Relaxed crystal structures

Zr3ZnC (Cmcm), relaxed in r2SCAN:
{"group": "Cmcm", "cell": {"a": 3.387, "b": 11.604, "c": 9.044}, "sites": [["Zr", "4c", 0, 0.0508, 0.25], ["Zr", "8f", 0, 0.3727, 0.0497], ["Zn", "4c", 0, 0.7463, 0.25], ["C", "4a", 0, 0, 0]]}

Lu2MgSiC (Cmcm), relaxed in r2SCAN:
{"group": "Cmcm", "cell": {"a": 3.456, "b": 12.565, "c": 8.668}, "sites": [["Mg", "4c", 0, 0.0553, 0.25], ["Lu", "8f", 0, 0.3746, 0.0434], ["Si", "4c", 0, 0.7414, 0.25], ["C", "4a", 0, 0, 0]]}

Y3OsC (Cmcm), relaxed in PBEsol:
{"group": "Cmcm", "cell": {"a": 3.61, "b": 12.31, "c": 9.137}, "sites": [["Y", "4c", 0, 0.0737, 0.25], ["Y", "8f", 0, 0.3657, 0.0518], ["Os", "4c", 0, 0.7458, 0.25], ["C", "4a", 0, 0, 0]]}

Y3PtC (Cmcm), relaxed in PBEsol:
{"group": "Cmcm", "cell": {"a": 3.625, "b": 12.431, "c": 9.272}, "sites": [["Y", "4c", 0, 0.0668, 0.25], ["Y", "8f", 0, 0.3701, 0.0568], ["Pt", "4c", 0, 0.7469, 0.25], ["C", "4a", 0, 0, 0]]}

Y2ScSiC (Cmcm), relaxed in r2SCAN:
{"group": "Cmcm", "cell": {"a": 3.633, "b": 12.561, "c": 9.003}, "sites": [["Sc", "4c", 0, 0.0571, 0.25], ["Y", "8f", 0, 0.3723, 0.0537], ["Si", "4c", 0, 0.7333, 0.25], ["C", "4a", 0, 0, 0]]}

Y2ScPtC (Cmcm), relaxed in r2SCAN:
{"group": "Cmcm", "cell": {"a": 3.641, "b": 12.648, "c": 8.767}, "sites": [["Sc", "4c", 0, 0.0616, 0.25], ["Y", "8f", 0, 0.3716, 0.0542], ["Pt", "4c", 0, 0.7326, 0.25], ["C", "4a", 0, 0, 0]]}

Th3SiC (Cmcm), relaxed in PBEsol:
{"group": "Cmcm", "cell": {"a": 3.894, "b": 11.954, "c": 9.916}, "sites": [["Th", "4c", 0, 0.0568, 0.25], ["Th", "8f", 0, 0.364, 0.0513], ["Si", "4c", 0, 0.7535, 0.25], ["C", "4a", 0, 0, 0]]}

Lu2YSiC (Cmcm), relaxed in r2SCAN:
{"group": "Cmcm", "cell": {"a": 3.62, "b": 12.01, "c": 9.46}, "sites": [["Y", "4c", 0, 0.0582, 0.25], ["Lu", "8f", 0, 0.3715, 0.0509], ["Si", "4c", 0, 0.754, 0.25], ["C", "4a", 0, 0, 0]]}

Sc3SiC (Cmcm), relaxed in r2SCAN:
{"group": "Cmcm", "cell": {"a": 3.387, "b": 11.562, "c": 8.843}, "sites": [["Sc", "4c", 0, 0.0509, 0.25], ["Sc", "8f", 0, 0.3725, 0.0466], ["Si", "4c", 0, 0.7469, 0.25], ["C", "4a", 0, 0, 0]]}

LuY2PtC (Cmcm), relaxed in r2SCAN:
{"group": "Cmcm", "cell": {"a": 3.68, "b": 12.603, "c": 9.107}, "sites": [["Lu", "4c", 0, 0.0671, 0.25], ["Y", "8f", 0, 0.3715, 0.0564], ["Pt", "4c", 0, 0.7397, 0.25], ["C", "4a", 0, 0, 0]]}

Lu2YSiC (Cmcm), relaxed in PBEsol:
{"group": "Cmcm", "cell": {"a": 3.548, "b": 11.805, "c": 9.437}, "sites": [["Y", "4c", 0, 0.055, 0.25], ["Lu", "8f", 0, 0.3703, 0.0478], ["Si", "4c", 0, 0.7565, 0.25], ["C", "4a", 0, 0, 0]]}

Lu2Sc2Si2C (I4/mmm), relaxed in r2SCAN:
{"group": "I4/mmm", "cell": {"a": 4.342, "c": 14.645}, "sites": [["C", "2a", 0, 0, 0], ["Sc", "4c", 0, 0.5, 0], ["Lu", "4e", 0, 0, 0.1658], ["Si", "4e", 0, 0, 0.3648]]}

Lu2ScSiC (Cmcm), relaxed in r2SCAN:
{"group": "Cmcm", "cell": {"a": 3.532, "b": 12.178, "c": 8.904}, "sites": [["Sc", "4c", 0, 0.0536, 0.25], ["Lu", "8f", 0, 0.3723, 0.0515], ["Si", "4c", 0, 0.7387, 0.25], ["C", "4a", 0, 0, 0]]}

LuY2PtC (C2/m), relaxed in r2SCAN:
{"group": "C2/m", "cell": {"a": 12.582, "b": 3.674, "c": 9.169, "beta": 93.95}, "sites": [["Lu", "4i", 0.0667, 0, 0.2569], ["Y", "4i", 0.3722, 0, 0.0446], ["Y", "4i", 0.3703, 0, 0.4323], ["Pt", "4i", 0.7398, 0, 0.2435], ["C", "2a", 0, 0, 0], ["C", "2c", 0, 0, 0.5]]}
